Relaxed structures from a DFT study of an O vacancy near the interface of SiO2 on Si0.75Ge0.25(110) strained to Si

They can include metastable forms and reference structures, such as a clean host or a free molecule. Learned potentials proposed many of the starting structures, and made any amorphous part.

A periodic cell (Ge48H12O145Si256, charge +1, net moment 1 μB), relaxed in HSE06:
461
Lattice="10.8886 11.5491 0 -10.8886 11.5491 0 -0.1192 0.8476 31.2664" pbc="T T T"
Si 1.489 4.098 0.548
Si -2.986 6.093 0.63
Si 1.439 7.908 0.647
Si -9.392 11.831 0.636
Si 7.939 13.714 0.641
Si 1.495 15.593 0.608
Si -2.936 17.627 0.641
Si 2.838 6.043 0.672
Si 2.726 9.871 0.73
Si 1.508 11.865 0.671
Si -2.961 13.721 0.652
Si 1.603 19.447 0.75
Si -4.244 8.051 0.827
Si -2.862 9.949 0.796
Si 8.108 9.886 0.796
Si 6.671 11.737 0.817
Si -8.014 13.748 0.763
Si 2.923 13.73 0.829
Si -4.217 15.686 0.841
Si 2.854 17.506 0.83
Si 6.696 8.027 0.868
Si -8.089 9.903 0.853
Si -4.283 11.788 0.857
Si 6.67 15.672 0.866
Si -0.003 0.297 2.511
Si -1.395 2.2 2.466
Si -0.003 4.128 2.451
Si -1.422 6.032 2.45
Si -0.018 11.841 2.519
Si -1.413 13.739 2.481
Si -0.005 15.649 2.485
Si -1.406 17.559 2.466
Ge -0.014 19.5 2.539
Ge -0.005 7.952 2.567
Si -1.382 9.916 2.612
Si -1.364 21.478 2.639
Si 4.008 6.047 2.708
Si 3.993 9.9 2.708
Ge -5.491 7.992 2.823
Ge 5.384 7.986 2.817
Si -6.855 9.923 2.813
Si -5.528 11.823 2.81
Si 5.39 11.766 2.769
Si -6.865 13.728 2.783
Si 4.084 13.699 2.82
Ge -5.505 15.672 2.812
Si 4.079 17.559 2.793
Ge 5.438 15.638 2.865
Si 1.266 4.167 4.485
Si -2.68 6.04 4.501
Si -9.663 11.821 4.55
Si -2.733 13.748 4.487
Si 8.174 13.727 4.481
Si 1.288 15.694 4.499
Si -2.694 17.588 4.498
Si 2.655 6.047 4.601
Si 1.289 7.944 4.607
Ge -2.708 9.908 4.611
Ge 2.641 9.901 4.644
Ge 8.185 9.895 4.624
Si -4.099 11.848 4.64
Si 1.222 11.808 4.55
Si 6.791 11.829 4.625
Ge -8.292 13.754 4.646
Si 2.662 17.585 4.631
Si 1.296 19.485 4.59
Si -4.051 7.939 4.689
Si 6.821 7.938 4.686
Ge -8.261 9.904 4.692
Ge 2.615 13.728 4.654
Si -4.045 15.678 4.66
Si 6.888 15.666 4.7
Si -0.038 0.236 6.52
Ge -1.418 2.16 6.494
Ge -0.024 4.148 6.498
Si 4.071 6.043 6.5
Si -1.387 6.09 6.468
Si -0.042 11.791 6.519
Ge -1.423 13.718 6.492
Ge -0.017 15.695 6.505
Si -1.393 17.63 6.464
Si 4.08 17.587 6.522
Si -0.027 19.519 6.538
Si -5.459 7.968 6.577
Si -0.027 7.982 6.551
Si 5.427 7.967 6.578
Si -6.807 9.895 6.596
Si -1.378 9.889 6.587
Si 4.08 9.895 6.569
Si -5.439 11.808 6.57
Si 5.458 11.8 6.562
Ge 4.076 13.749 6.601
Ge -6.82 13.759 6.589
Si -5.426 15.697 6.556
Si 5.469 15.688 6.568
Si -1.372 21.429 6.592
Ge -2.769 6.063 8.421
Ge -2.768 17.61 8.421
Si 1.333 4.107 8.481
Ge 2.712 6.053 8.471
Si -4.143 8.007 8.528
Si 1.336 8 8.475
Si 6.744 8.005 8.527
Si -8.153 9.869 8.521
Si -2.749 9.899 8.498
Si 2.738 9.873 8.504
Si 8.143 9.894 8.5
Ge -9.54 11.814 8.476
Si -4.102 11.816 8.494
Ge 1.344 11.815 8.477
Si 6.791 11.811 8.49
Si -2.769 13.739 8.473
Si 8.12 13.736 8.472
Si -8.19 13.771 8.533
Si 2.701 13.768 8.54
Si 6.773 15.65 8.501
Si -4.12 15.652 8.49
Si 1.336 15.655 8.489
Ge 2.716 17.599 8.486
Si 1.336 19.543 8.469
Si -1.402 2.187 10.392
Si -0.015 4.085 10.405
Ge -1.344 6.065 10.393
Si 4.075 6.089 10.425
Si 0.015 8.025 10.427
Si -1.38 9.903 10.412
Ge -5.488 11.815 10.448
Si -0.04 11.821 10.439
Ge 5.403 11.813 10.444
Si -1.403 13.738 10.394
Si -0.014 15.633 10.412
Ge -1.345 17.612 10.396
Si 4.079 17.637 10.437
Si 0.016 19.571 10.423
Si -1.377 21.45 10.411
Si -0.039 23.369 10.436
Si -5.459 7.988 10.482
Si 5.428 7.987 10.479
Si -6.855 9.86 10.482
Si 4.033 9.861 10.47
Si -6.88 13.753 10.464
Si 4.01 13.75 10.469
Ge -5.476 15.676 10.456
Ge 5.414 15.673 10.464
Si 1.316 4.104 12.344
Ge 2.671 6.07 12.344
Si -2.758 13.745 12.319
Si 8.131 13.744 12.317
Ge -2.754 6.058 12.378
Si -4.144 7.997 12.434
Si 1.305 8.027 12.4
Si 6.743 7.996 12.433
Si -8.185 9.903 12.422
Ge -2.728 9.905 12.387
Si 2.705 9.904 12.415
Ge 8.161 9.902 12.383
Si -9.545 11.807 12.352
Si -4.114 11.84 12.403
Si 1.343 11.807 12.355
Si 6.775 11.838 12.4
Si -8.215 13.739 12.388
Si 2.675 13.737 12.393
Si -4.107 15.646 12.407
Si 6.784 15.645 12.412
Si 1.318 15.651 12.35
Ge -2.755 17.606 12.382
Ge 2.673 17.618 12.353
Si 1.306 19.574 12.399
Ge -1.367 2.221 14.245
Ge -1.367 13.771 14.249
Si 0.008 4.159 14.287
Si -1.355 6.071 14.297
Ge 4.099 6.072 14.319
Si -0.028 7.988 14.347
Si -5.472 11.832 14.321
Ge 0.017 11.786 14.345
Si 5.417 11.83 14.319
Si -6.835 13.725 14.293
Si 4.055 13.724 14.297
Si -5.468 15.625 14.318
Si 5.422 15.624 14.322
Si 0.01 15.707 14.295
Si -1.356 17.617 14.303
Ge 4.102 17.62 14.326
Si -0.028 19.533 14.345
Ge 0.015 23.334 14.339
Si -5.464 8.042 14.389
Si 5.425 8.04 14.389
Si -6.857 9.927 14.387
Si -1.403 9.871 14.375
Si 4.031 9.925 14.383
Si -1.402 21.416 14.368
Si 1.46 4.106 16.138
Si 1.463 15.654 16.148
Ge -2.814 6.064 16.18
Si 8.075 9.913 16.246
Si 6.755 11.831 16.248
Si -8.112 13.725 16.248
Si -4.15 15.646 16.249
Ge -2.813 17.612 16.189
Si 2.726 6.044 16.252
Si -2.814 9.919 16.257
Si -4.136 11.834 16.252
Si -9.533 11.857 16.324
Si 1.359 11.857 16.33
Si 2.783 13.724 16.255
Ge 8.197 13.749 16.263
Ge -2.689 13.751 16.268
Si 6.74 15.646 16.251
Si 2.732 17.59 16.26
Si -4.198 8.029 16.382
Ge 1.304 7.983 16.356
Si 6.689 8.026 16.383
Si -8.181 9.932 16.369
Si 2.712 9.933 16.369
Ge 1.309 19.526 16.352
Si -1.37 5.95 18.031
Si -1.369 17.494 18.045
Si 0.191 4.207 18.053
Si 0.195 15.756 18.065
Si -1.22 2.341 18.167
Si 4.036 5.997 18.185
Si -0.238 7.989 18.236
Si -1.485 9.992 18.168
Si -5.441 11.807 18.209
Si 5.457 11.801 18.21
Si -6.775 13.739 18.195
Si 4.124 13.736 18.201
Si -1.215 13.888 18.174
Si -5.446 15.665 18.213
Si 5.451 15.663 18.219
Si 4.045 17.544 18.193
Si -0.227 19.532 18.234
Si -1.48 21.526 18.151
Si -0.04 23.373 18.241
Si -0.03 11.825 18.252
Si -5.604 7.958 18.356
Si 5.282 7.955 18.359
Si -6.895 9.986 18.374
Si 3.998 9.985 18.375
O -2.288 5.515 19.333
H -7.698 13.731 19.368
H 3.201 13.729 19.374
O -2.245 14.309 19.391
O 8.648 14.315 19.39
O -2.28 17.055 19.352
O 1.045 4.351 19.471
O 3.098 6 19.535
O 8.524 10.101 19.54
O -4.467 11.747 19.538
O 6.442 11.736 19.531
O 1.049 15.907 19.483
O 3.117 17.538 19.549
O -2.36 10.147 19.563
O -10.043 11.602 19.611
O 0.853 11.598 19.622
O -4.495 15.657 19.565
O 6.397 15.659 19.575
O 3.119 10.286 19.75
O -4.791 7.702 19.791
O 6.083 7.685 19.794
O -7.777 10.284 19.752
Si -2.916 4.143 19.918
Si -2.923 15.682 19.923
Si 1.91 5.357 20.403
Si 7.432 10.856 20.449
Si 1.921 16.906 20.416
Si 0.271 7.934 20.511
Si -3.467 10.89 20.465
Si 0.28 19.487 20.512
Si -9.132 10.667 20.563
Si 1.766 10.657 20.572
O 1.008 6.561 20.985
O 1.07 9.262 20.984
O 1.034 18.126 20.991
O 1.056 20.829 21
H -1.044 7.965 21.178
H -1.038 19.505 21.171
Si -4.774 8.217 21.313
Si 6.111 8.198 21.32
O -4.236 9.738 21.306
O 6.652 9.721 21.295
O -2.612 4.171 21.479
O -2.824 11.916 21.533
O 8.114 11.865 21.51
O -2.644 15.69 21.488
O 2.513 4.545 21.649
O 2.516 16.096 21.668
O -8.961 11.481 21.945
O -6.254 8.242 21.99
O 4.639 8.236 22.008
O 1.943 11.454 21.958
O -3.912 7.251 22.306
O -3.895 18.774 22.288
O -7.797 13.684 22.535
O 3.066 13.659 22.521
O 4.964 15.504 22.549
O -5.928 15.548 22.569
Si 3.365 15.232 22.701
Si -7.524 15.269 22.709
Si -2.164 4.624 22.936
Si -2.169 16.16 22.933
O -1.719 6.187 23.035
Si -3.193 12.402 23.027
Si 7.736 12.373 22.993
O -4.282 13.584 23.041
O 6.65 13.556 22.96
O -1.696 17.715 23.002
Si 2.075 12.542 23.138
Si -8.796 12.569 23.123
O -0.918 3.741 23.436
O -0.932 15.268 23.432
Si -2.807 7.296 23.503
Si -2.77 18.837 23.468
Si -6.454 8.349 23.585
Si 4.466 8.367 23.611
O 0.702 13.244 23.635
Si 6.104 14.94 23.563
Si -4.804 14.995 23.608
O -2.442 20.431 23.612
O 0.73 1.712 23.659
O -2.509 8.891 23.708
O -3.521 4.373 23.806
O -3.884 11.19 23.812
O 7.062 11.179 23.815
O -1.859 12.829 23.802
O 9.074 12.827 23.75
O -3.519 15.954 23.824
O -7.708 9.286 23.939
O 3.255 9.344 23.99
Si -0.668 2.32 24.169
O 2.931 4.071 24.237
O 4.089 6.908 24.22
O 5.856 8.927 24.243
Si -0.679 13.854 24.178
O 2.963 15.571 24.244
O 4.113 18.43 24.203
O -5.121 8.961 24.288
Si -3.701 9.74 24.439
Si 7.266 9.709 24.399
O -8.156 11.806 24.409
H 0.372 21.256 24.39
O 2.715 11.837 24.452
H 0.511 9.23 24.665
O 0.862 10.084 24.914
Si -8.417 10.312 24.957
Si 2.458 10.332 24.991
O 5.365 14.75 25.001
O -5.556 14.869 25.047
O -3.032 18.444 25.039
O -3.101 6.86 25.053
O 0.907 21.523 25.138
Si 3.929 15.285 25.518
Si -7.012 15.388 25.538
Si 3.57 6.739 25.747
Si 3.572 18.151 25.698
O -0.784 2.574 25.773
O -0.757 14.134 25.781
O 1.967 18.342 25.793
O 1.966 7.002 25.852
O 7.683 9.857 25.948
O -3.394 9.944 26.013
O -0.651 7.171 26.175
O -0.604 18.747 26.197
O 3.954 5.268 26.295
Si -2.13 6.497 26.3
O -1.833 16.476 26.331
O 4.059 16.725 26.257
Si -2.085 18.069 26.298
O -1.872 4.906 26.354
O -7.744 10.146 26.447
O 2.989 10.128 26.514
H -4.768 12.039 26.543
O 3.289 14.202 26.504
O -7.654 14.269 26.494
O -6.633 7.729 26.642
O 4.347 7.865 26.588
H 6.942 12.163 26.761
Si 0.777 7.084 26.943
Si -1.407 15.045 26.95
Si 0.829 18.617 26.907
Si -1.435 3.47 26.951
Si 6.947 10.74 27.098
Si -4.225 10.802 27.108
O 5.443 10.214 27.247
Si -6.791 9.171 27.276
Si 4.136 9.301 27.3
O -2.865 7.067 27.624
O -2.718 14.387 27.649
O -2.775 18.631 27.645
O -5.431 9.862 27.665
O 8.147 14.358 27.654
O 1.191 19.988 27.706
O -9.508 12.884 27.794
O 1.383 12.921 27.822
O 0.88 5.825 27.925
O 0.984 8.371 27.879
Si -8.241 13.877 27.93
Si 2.669 13.878 27.944
O 0.913 17.487 28.042
O -0.405 3.636 28.185
O -0.365 15.255 28.171
O -3.357 11.091 28.419
O 7.701 10.492 28.508
O -0.742 23.046 28.514
O -0.982 12.126 28.615
O 2.217 15.271 28.647
O 2.168 3.667 28.7
O -1.212 9.524 28.706
Si 0.79 4.504 28.819
O -7.128 13.096 28.814
Si 0.835 16.091 28.836
O -3.59 4.969 28.908
O -7.387 8.756 28.878
O 3.872 8.911 28.852
Si -10.15 11.957 28.943
O 3.738 13.078 28.856
O -3.48 16.531 28.945
Si -3.569 6.561 28.974
O -5.117 7.131 29.048
O -9.173 10.657 29.044
Si 0.582 12.18 29.002
Si -3.408 14.934 29.01
Si 7.449 14.923 29.004
Si -3.47 18.127 29.008
Si 1.75 20.623 29.048
Si 0.348 9.246 29.057
O 1.126 10.662 29.144
Si -1.932 10.917 29.107
O -4.933 14.426 29.095
O 5.944 14.38 29.108
O -4.982 18.697 29.102
Si -1.732 21.927 29.184
Si -6.219 7.891 29.929
Si 4.754 7.998 29.862
Si 4.801 13.617 29.94
Si -6.086 13.662 29.913
O -2.708 7.021 30.27
O -2.566 14.489 30.332
O 8.328 14.531 30.317
O -2.581 18.575 30.302
O 0.54 4.865 30.374
O -10.196 12.677 30.389
O 0.725 12.921 30.432
O 0.601 16.393 30.407
O 1.092 20.054 30.379
O 0.456 8.562 30.515
O 3.754 6.994 30.648
O -2.062 10.943 30.708
O 3.69 18.459 30.712
O -5.493 8.976 30.845
O 9.017 10.705 30.767
O 5.516 12.444 30.787
O -5.397 12.494 30.791
O 5.497 8.99 30.893
H 3.546 10.752 30.854
O -6.917 14.629 30.904
O 3.994 14.594 30.943
H -7.252 10.749 30.988
H -5.307 16.575 30.988
H 5.555 16.555 31.033

A periodic cell (Ge48H12O145Si256), relaxed in HSE06:
461
Lattice="10.8886 11.5491 0 -10.8886 11.5491 0 -0.1192 0.8476 31.2664" pbc="T T T"
Si 1.511 4.1 0.56
Si -2.924 6.086 0.638
Si -9.396 11.879 0.642
Si 1.506 11.877 0.649
Si 7.945 13.718 0.646
Si 1.515 15.646 0.56
Si -2.905 17.639 0.632
Si 2.865 6.041 0.684
Si 1.477 7.909 0.658
Si -8.162 9.889 0.724
Si 2.738 9.888 0.726
Si -2.944 13.717 0.663
Si 2.865 17.59 0.687
Si 1.471 19.454 0.678
Si -4.184 8.04 0.847
Si -2.825 9.942 0.809
Si 8.086 9.911 0.827
Si 6.656 11.76 0.834
Si -7.988 13.758 0.794
Si 2.913 13.756 0.794
Si -4.186 15.694 0.844
Si 6.709 8.028 0.866
Si -4.258 11.778 0.866
Si 6.69 15.688 0.85
Si 0.001 0.306 2.522
Si -1.39 2.207 2.47
Si 0.016 4.128 2.463
Si -1.394 6.03 2.469
Si 0.006 11.855 2.521
Si -1.384 13.757 2.477
Si 0.025 15.675 2.466
Si -1.386 17.578 2.472
Ge 0.017 7.957 2.571
Si -1.349 9.93 2.619
Ge 0.019 19.508 2.592
Si -1.35 21.478 2.649
Si 4.027 6.046 2.72
Si -6.904 9.911 2.711
Si 3.998 9.91 2.708
Si 4.031 17.597 2.72
Ge -5.498 8.001 2.802
Ge 5.391 7.993 2.814
Si -5.542 11.799 2.794
Si 5.369 11.793 2.772
Si -6.833 13.736 2.799
Si 4.066 13.726 2.798
Ge -5.474 15.681 2.817
Ge 5.411 15.677 2.824
Si 1.283 4.165 4.493
Si -2.685 6.05 4.497
Si -2.727 13.747 4.473
Si 8.162 13.746 4.471
Si 1.292 15.711 4.493
Si -2.683 17.596 4.498
Si 2.667 6.049 4.606
Si 1.302 7.947 4.611
Ge -2.701 9.909 4.603
Ge 2.649 9.906 4.646
Ge 8.186 9.909 4.624
Si -9.651 11.823 4.551
Si -4.101 11.843 4.621
Si 1.238 11.82 4.551
Si 6.788 11.842 4.619
Ge 2.619 13.747 4.648
Si 2.672 17.598 4.609
Si 1.304 19.494 4.627
Si -4.062 7.949 4.675
Si 6.829 7.946 4.684
Ge -8.244 9.906 4.653
Ge -8.276 13.754 4.651
Si -4.026 15.684 4.668
Si 6.864 15.684 4.67
Si -0.037 0.245 6.516
Ge -1.423 2.169 6.483
Ge -0.022 4.153 6.496
Si 4.081 6.045 6.504
Si -1.39 6.094 6.464
Si -0.024 7.983 6.549
Si -0.037 11.793 6.514
Ge -1.421 13.718 6.483
Ge -0.017 15.7 6.496
Si -1.388 17.639 6.466
Si 4.085 17.594 6.505
Si -5.453 7.974 6.573
Si 5.434 7.972 6.576
Si -6.801 9.902 6.572
Si -1.375 9.891 6.581
Si 4.088 9.901 6.568
Si -5.427 11.809 6.563
Si 5.461 11.809 6.56
Ge -6.81 13.759 6.594
Ge 4.08 13.759 6.595
Si -5.418 15.698 6.557
Si 5.473 15.697 6.559
Si -0.025 19.53 6.559
Si -1.372 21.44 6.595
Ge -2.765 6.066 8.421
Ge -2.764 17.613 8.421
Si 1.334 4.109 8.48
Ge 2.716 6.053 8.471
Si -4.141 8.011 8.525
Si 1.338 8.001 8.473
Si 6.749 8.009 8.526
Si -8.149 9.875 8.504
Si -2.743 9.9 8.495
Si 2.74 9.875 8.5
Si 8.145 9.9 8.504
Ge -9.541 11.819 8.474
Si -4.096 11.817 8.489
Ge 1.347 11.818 8.472
Si 6.793 11.816 8.488
Si -2.764 13.74 8.467
Si 8.124 13.74 8.469
Si -8.186 13.773 8.533
Si 2.703 13.772 8.533
Si -4.114 15.653 8.492
Si 1.336 15.658 8.481
Si 6.776 15.653 8.493
Ge 2.718 17.603 8.472
Si 1.339 19.549 8.48
Si -1.4 2.188 10.391
Si -0.012 4.085 10.406
Ge -1.342 6.065 10.394
Si 4.077 6.089 10.426
Si 0.019 8.024 10.426
Si -1.376 9.903 10.409
Ge -5.485 11.815 10.442
Si -0.036 11.821 10.435
Ge 5.404 11.815 10.441
Si -1.399 13.738 10.388
Si -0.011 15.634 10.406
Ge -1.342 17.614 10.395
Si 4.079 17.638 10.427
Si 0.019 19.573 10.431
Si -1.376 21.452 10.416
Si -0.036 23.37 10.437
Si -5.459 7.989 10.477
Si 5.43 7.988 10.477
Si -6.855 9.862 10.47
Si 4.035 9.861 10.467
Si -6.879 13.752 10.464
Si 4.01 13.752 10.464
Ge -5.474 15.675 10.455
Ge 5.416 15.675 10.457
Si 1.318 4.101 12.346
Ge 2.674 6.067 12.346
Si -2.757 13.743 12.311
Si 8.131 13.742 12.315
Si 1.319 15.652 12.346
Ge 2.675 17.618 12.347
Ge -2.754 6.055 12.379
Si -4.145 7.995 12.432
Si 1.307 8.024 12.4
Si 6.744 7.994 12.431
Si -8.182 9.901 12.416
Ge -2.727 9.902 12.382
Si 2.707 9.901 12.412
Ge 8.161 9.902 12.389
Si -9.544 11.805 12.354
Si -4.114 11.838 12.398
Si 1.345 11.805 12.351
Si 6.774 11.838 12.398
Si -8.213 13.736 12.39
Si 2.676 13.737 12.39
Si -4.106 15.644 12.406
Si 6.782 15.644 12.408
Ge -2.753 17.604 12.381
Si 1.307 19.573 12.405
Ge -1.367 2.217 14.244
Ge -1.365 13.767 14.237
Si 0.008 4.154 14.289
Si -1.357 6.065 14.301
Ge 4.1 6.067 14.324
Si -0.028 7.981 14.345
Si -5.471 11.826 14.317
Ge 0.017 11.781 14.339
Si 5.417 11.827 14.318
Si -6.833 13.72 14.294
Si 4.055 13.721 14.294
Si -5.466 15.62 14.319
Si 5.422 15.621 14.32
Si 0.01 15.705 14.289
Si -1.357 17.615 14.303
Ge 4.1 17.617 14.324
Ge 0.017 23.33 14.343
Si -5.462 8.037 14.39
Si 5.425 8.037 14.386
Si -6.857 9.921 14.384
Si -1.403 9.864 14.37
Si 4.031 9.921 14.38
Si -0.028 19.531 14.35
Si -1.404 21.414 14.377
Si 1.457 4.098 16.142
Si 1.459 15.649 16.144
Ge -2.813 6.058 16.189
Si -4.131 11.826 16.244
Si 6.755 11.828 16.247
Si -8.11 13.719 16.249
Si 2.778 13.719 16.25
Si -4.146 15.638 16.247
Ge -2.813 17.607 16.191
Si 2.725 6.035 16.257
Si -2.811 9.909 16.253
Si 8.075 9.91 16.261
Si -9.531 11.85 16.328
Si 1.356 11.85 16.325
Ge -2.685 13.743 16.254
Ge 8.201 13.744 16.263
Si 6.74 15.639 16.25
Si 2.727 17.587 16.258
Si -4.199 8.021 16.386
Ge 1.301 7.972 16.356
Si 6.688 8.021 16.38
Si -8.18 9.924 16.369
Si 2.705 9.925 16.361
Ge 1.3 19.523 16.361
Si -1.372 5.938 18.045
Si -1.374 17.486 18.049
Si 0.192 4.199 18.06
Si 0.192 15.748 18.062
Si -1.217 2.33 18.17
Si 4.037 5.982 18.189
Si -0.233 7.976 18.242
Si -1.482 9.975 18.164
Si -5.435 11.796 18.2
Si -0.031 11.814 18.25
Si 5.448 11.794 18.202
Si -6.77 13.729 18.194
Si 4.117 13.729 18.196
Si -1.215 13.876 18.16
Si -5.442 15.653 18.212
Si 5.447 15.654 18.216
Si 4.039 17.535 18.19
Si -0.239 19.528 18.246
Si -1.485 21.531 18.174
Si 5.273 7.948 18.348
Si -0.03 23.366 18.252
Si -5.607 7.946 18.363
Si -6.891 9.978 18.372
Si 3.991 9.978 18.363
O -2.284 5.495 19.349
H -7.692 13.722 19.367
H 3.194 13.721 19.368
O -2.258 14.29 19.365
O 8.641 14.298 19.385
O -2.283 17.037 19.353
O 1.046 4.345 19.477
O -4.46 11.73 19.525
O 6.416 11.721 19.531
O 1.045 15.894 19.479
O 3.109 17.527 19.544
O 3.117 5.966 19.55
O -2.364 10.116 19.553
O 8.531 10.139 19.569
O -10.033 11.595 19.62
O 0.853 11.595 19.62
O -4.498 15.647 19.568
O 6.394 15.647 19.571
O -7.763 10.29 19.748
O 3.12 10.284 19.74
O -4.808 7.677 19.798
O 6.082 7.689 19.778
Si -2.921 4.122 19.926
Si -2.924 15.661 19.918
Si 1.918 5.339 20.418
Si 1.916 16.894 20.416
Si 0.285 7.929 20.518
Si -3.47 10.862 20.456
Si 7.411 10.868 20.469
Si 0.284 19.482 20.52
Si -9.115 10.661 20.574
Si 1.771 10.658 20.571
O 1.03 6.559 20.988
O 1.077 9.262 20.983
O 1.024 18.11 20.989
O 1.083 20.812 20.984
H -1.03 7.955 21.183
H -1.03 19.513 21.187
Si -4.785 8.192 21.324
Si 6.101 8.186 21.309
O -4.248 9.716 21.29
O 6.649 9.708 21.299
O -2.631 4.126 21.488
O -2.815 11.889 21.514
O 8.039 11.907 21.532
O -2.625 15.642 21.479
O 2.5 4.517 21.667
O 2.51 16.081 21.663
O 1.961 11.463 21.948
O -6.261 8.216 22.004
O 4.625 8.221 21.988
O -8.931 11.469 21.95
O -3.901 7.224 22.294
O -3.918 18.737 22.261
O -7.805 13.657 22.577
O 3.063 13.669 22.564
O -5.94 15.519 22.568
O 4.948 15.517 22.58
Si -7.536 15.24 22.731
Si 3.35 15.247 22.731
Si -2.171 4.606 22.937
Si -2.17 16.12 22.928
O -1.71 6.165 23.001
Si -3.197 12.371 23.008
Si 7.691 12.384 23.036
O -4.288 13.55 23.01
O -1.713 17.679 22.982
O 6.589 13.553 23.075
Si -8.813 12.537 23.154
Si 2.082 12.532 23.151
O -0.93 3.728 23.447
O -0.931 15.24 23.442
Si -2.795 18.796 23.444
Si -2.785 7.281 23.485
O 0.702 1.701 23.628
Si -6.45 8.349 23.607
Si 4.456 8.342 23.594
Si -4.812 14.953 23.594
Si 6.075 14.976 23.623
O -2.462 20.386 23.576
O -2.472 8.873 23.657
O 0.698 13.209 23.65
O -3.526 4.388 23.816
O -3.887 11.154 23.78
O 7.051 11.155 23.832
O -1.866 12.804 23.785
O 9.036 12.835 23.773
O -3.527 15.912 23.806
O -7.661 9.331 23.967
O 3.237 9.305 23.98
Si -0.679 2.304 24.175
O 4.109 6.878 24.209
O -5.062 8.902 24.244
O 5.843 8.909 24.217
Si -0.687 13.82 24.183
O 4.049 18.447 24.228
O 2.937 4.061 24.26
O 2.925 15.618 24.257
Si -3.666 9.707 24.411
Si 7.264 9.672 24.374
O 2.727 11.806 24.45
O -8.215 11.803 24.471
H 0.419 20.746 24.73
O 0.802 21.616 24.829
H 0.481 9.217 24.864
O -3.038 6.861 25.05
O 0.872 10.086 24.951
Si -8.492 10.287 24.972
Si 2.472 10.304 24.998
O -5.554 14.814 25.036
O -3.071 18.396 25.013
O 5.331 14.883 25.067
Si -6.995 15.354 25.549
Si 3.871 15.39 25.558
Si 3.624 6.707 25.747
O -0.762 2.555 25.781
O -0.777 14.088 25.786
Si 3.575 18.3 25.774
O 2.024 6.969 25.872
O 7.703 9.775 25.916
O 1.99 18.625 25.941
O -3.309 9.927 25.968
O -0.579 7.166 26.144
O -0.614 18.648 26.086
O -1.81 4.9 26.337
O 4.017 5.239 26.295
Si -2.062 6.494 26.292
O -1.886 16.416 26.311
O 3.939 16.823 26.314
Si -2.105 18.013 26.257
O -8.01 10.033 26.504
O 3.047 10.099 26.503
H -4.203 12.271 26.479
O -7.641 14.251 26.516
O 3.242 14.27 26.516
O 4.41 7.838 26.575
O -6.488 7.875 26.575
Si 0.825 7.063 26.948
H 7.094 12.068 26.869
Si -1.429 15.004 26.95
Si -1.41 3.461 26.954
Si -4.109 10.906 26.996
Si 0.744 18.661 26.97
Si 7.028 10.628 27.118
O -5.574 10.304 27.22
Si -6.803 9.293 27.289
Si 4.186 9.269 27.294
O 5.499 10.179 27.271
O -2.744 7.054 27.641
O 8.157 14.369 27.643
O -2.742 18.597 27.626
O -2.732 14.349 27.665
O -9.503 12.879 27.828
O 1.381 12.906 27.829
O 0.894 5.812 27.939
O 1.036 8.357 27.877
O 0.732 19.985 27.876
Si -8.229 13.858 27.954
Si 2.654 13.883 27.955
O 0.893 17.43 27.983
O -0.385 3.621 28.197
O -0.388 15.223 28.169
O -3.378 10.899 28.433
O 7.817 10.235 28.474
O 9.907 11.911 28.591
O -1 12.055 28.585
O 2.192 3.663 28.712
O -1.174 9.458 28.726
O 2.184 15.244 28.703
Si 0.81 4.49 28.835
O -7.036 8.875 28.839
O 3.895 8.878 28.841
O -7.118 13.083 28.84
O 3.757 13.095 28.839
Si 0.804 16.076 28.832
O -3.49 4.973 28.934
Si -3.456 6.569 29
Si -10.31 12.121 28.999
Si 0.56 12.152 28.991
Si -3.403 14.92 29.025
Si 7.48 14.927 29.006
O -3.447 16.519 28.956
Si -3.442 18.116 28.999
O -4.965 7.152 29.088
Si 0.39 9.217 29.061
O 1.142 10.648 29.14
Si -1.936 10.834 29.104
O -4.933 14.436 29.115
O 5.959 14.416 29.098
O -4.956 18.679 29.096
Si 0.274 20.851 29.152
Si -1.672 22.089 29.196
O 1.225 22.19 29.202
Si -6.123 7.992 29.851
Si 4.781 7.979 29.861
Si 4.82 13.641 29.923
Si -6.074 13.651 29.932
O -2.574 7 30.302
O -2.557 14.472 30.342
O 8.333 14.496 30.326
O -2.557 18.585 30.289
O 0.562 4.861 30.388
O -10.227 12.901 30.419
O 0.68 12.893 30.425
O 0.554 16.405 30.395
O 0.518 8.536 30.517
O 0.489 20.062 30.552
O 3.784 6.981 30.659
O -2.042 10.913 30.707
O 3.784 18.539 30.663
O 8.94 10.784 30.771
O -5.363 12.488 30.797
O 5.54 12.468 30.771
O -5.376 9.002 30.863
O 5.519 8.984 30.883
H -7.314 10.757 30.872
H 3.569 10.76 30.858
O -6.895 14.618 30.931
O 4.011 14.605 30.936
H -5.284 16.577 30.998
H 5.594 16.578 31.004
